Relaxed point defects in Cd2ZnMgTe4 (I-4)

Each is one defect in a periodic cell, named by the atoms that it adds and removes. Nearby atoms may have rearranged, and its site needn't be the most stable one. Unless it was free, the lattice is the bulk crystal's, which may come from another functional.

Mg in place of one Te atom (Cd12Mg7Te23Zn6, charge +1, atomic moments summing to 0.4 μB), relaxed in r2SCAN:
48
Lattice="3.2129 -9.6388 -6.4106 3.2129 9.6388 -6.4106 9.6388 -3.2129 6.4106" pbc="T T T"
Cd 6.402 -3.359 -9.72
Te 4.802 1.59 -7.998
Te 4.872 -4.878 -7.925
Te 8.023 -1.457 -7.912
Zn 5.921 -0.359 -6.761
Zn 6.433 -6.412 -6.414
Zn 12.891 -0.07 -6.372
Zn 6.448 6.395 -6.386
Cd 9.716 -3.291 -6.287
Mg 9.372 0.336 -6.093
Cd 9.522 3.153 -6.11
Te 4.917 -7.94 -4.853
Te 7.896 -4.862 -4.818
Te 14.37 -4.823 -4.78
Te 4.866 -1.583 -4.772
Te 11.185 -1.377 -4.767
Te 5.04 4.757 -4.809
Mg 6.484 -9.579 -3.286
Cd 9.697 -6.369 -3.261
Cd 3.268 -6.359 -3.203
Mg 12.75 -3.167 -3.195
Cd 3.16 0.049 -3.153
Cd 8.809 1.051 -3.224
Mg 12.814 3.254 -3.164
Mg 6.477 -3.194 -3.081
Mg 6.581 3.063 -3.117
Te 8.171 -1.526 -1.679
Te 11.141 1.721 -1.561
Te 11.224 -11.158 -1.512
Te 8.145 -8.145 -1.546
Te 4.813 -4.767 -1.461
Te 11.148 -4.688 -1.518
Te 1.689 -1.733 -1.513
Te 4.763 1.704 -1.519
Te 8.131 4.736 -1.508
Zn 9.565 -3.097 -0.055
Cd 12.772 -6.44 0.038
Cd 6.447 -0.051 0.001
Cd 0.037 -0.016 0.023
Zn 9.702 3.23 0.047
Cd 12.769 0.044 0.067
Te 11.106 -8.091 1.608
Te 8.135 -4.711 1.552
Te 4.732 -1.686 1.574
Te 11.108 -1.652 1.588
Te 8.142 1.67 1.558
Cd 6.454 -3.194 3.24
Mg 9.627 0.031 3.242

Cd in place of one Te atom (Cd13Mg6Te23Zn6, charge -2), relaxed in r2SCAN:
48
Lattice="3.2129 -9.6388 -6.4106 3.2129 9.6388 -6.4106 9.6388 -3.2129 6.4106" pbc="T T T"
Cd 6.419 -0.016 -12.773
Cd 6.597 -3.406 -9.734
Mg 9.638 0.004 -9.579
Te 4.763 1.466 -8.16
Te 7.897 -1.564 -8.071
Te 4.898 -4.951 -8.016
Zn 6.258 -0.032 -6.46
Zn 6.44 -6.443 -6.433
Cd 9.642 -3.1 -6.433
Zn 12.694 -0.014 -6.39
Cd 3.358 3.168 -6.405
Zn 6.5 6.327 -6.398
Cd 9.643 3.287 -6.181
Cd 7.901 1.472 -5.377
Te 7.953 -4.862 -4.912
Te 4.793 -1.642 -4.93
Te 4.929 -7.96 -4.849
Te 14.39 -4.871 -4.752
Te 11.015 -1.274 -4.778
Te 5.218 4.603 -4.804
Mg 12.639 -3.077 -3.394
Cd 9.658 -6.459 -3.286
Mg 6.448 -3.153 -3.279
Cd 3.216 -6.389 -3.183
Cd 3.243 -0.068 -3.167
Mg 12.877 3.203 -3.167
Mg 6.859 2.858 -3.07
Cd 8.89 0.774 -2.851
Te 8.108 -8.071 -1.608
Te 4.825 -4.655 -1.645
Te 11.197 -4.718 -1.633
Te 8.135 -1.74 -1.555
Te 11.172 -11.131 -1.484
Te 1.686 -1.745 -1.467
Te 4.797 1.667 -1.532
Te 11.289 1.691 -1.466
Te 8.158 4.759 -1.465
Cd 12.77 -6.512 -0.056
Zn 9.733 -3.179 -0.014
Cd 6.447 -0.09 0.017
Zn 9.775 3.247 0.026
Te 11.086 -8.131 1.543
Te 8.198 1.636 1.514
Te 8.298 -4.666 1.602
Te 4.727 -1.701 1.607
Te 11.238 -1.656 1.577
Cd 6.491 -3.235 3.228
Mg 9.635 -0.05 3.205

Zn in place of one Te atom (Cd12Mg6Te23Zn7, charge +3, atomic moments summing to 0.4 μB), relaxed in r2SCAN:
48
Lattice="3.2129 -9.6388 -6.4106 3.2129 9.6388 -6.4106 9.6388 -3.2129 6.4106" pbc="T T T"
Cd 6.347 -3.202 -9.56
Te 4.912 -4.966 -7.953
Te 8.046 -1.581 -7.981
Te 4.912 1.579 -7.935
Zn 6.096 -0.443 -6.769
Zn 6.461 -6.462 -6.422
Cd 3.23 -3.26 -6.441
Cd 9.63 -3.297 -6.321
Zn 6.641 3.048 -6.224
Te 4.948 -8.02 -4.907
Te 14.399 -4.893 -4.866
Te 11.345 -1.551 -4.877
Te 4.969 4.871 -4.909
Te 7.949 -4.966 -4.823
Te 4.889 -1.577 -4.817
Cd 3.251 -6.453 -3.393
Mg 12.827 -3.271 -3.271
Mg 6.501 -3.225 -3.283
Mg 6.415 -9.624 -3.223
Cd 9.696 -6.453 -3.164
Cd 3.184 0.011 -3.194
Cd 9.635 6.463 -3.167
Mg 6.26 3.432 -2.936
Cd 9.999 -0.371 -2.786
Te 4.713 -4.744 -1.561
Te 1.667 -1.709 -1.563
Te 11.186 -11.148 -1.529
Te 8.107 -8.184 -1.548
Te 11.221 -4.712 -1.533
Te 8.033 -1.778 -1.48
Te 4.784 1.636 -1.547
Te 11.198 1.758 -1.52
Te 8.147 4.735 -1.506
Cd 6.791 -6.148 -0.255
Zn 9.688 -9.644 0.014
Zn 9.668 -3.252 0.034
Zn 3.258 -3.066 -0.007
Cd 6.451 0.014 0.077
Cd 12.718 0.005 0.085
Zn 9.612 3.191 0.074
Te 11.149 -8.085 1.536
Te 8.169 -4.731 1.649
Te 4.741 -1.653 1.594
Te 11.121 -1.689 1.592
Te 8.153 1.645 1.595
Mg 9.686 -6.459 3.207
Mg 9.633 -0.016 3.243
Cd 9.636 -3.221 6.386
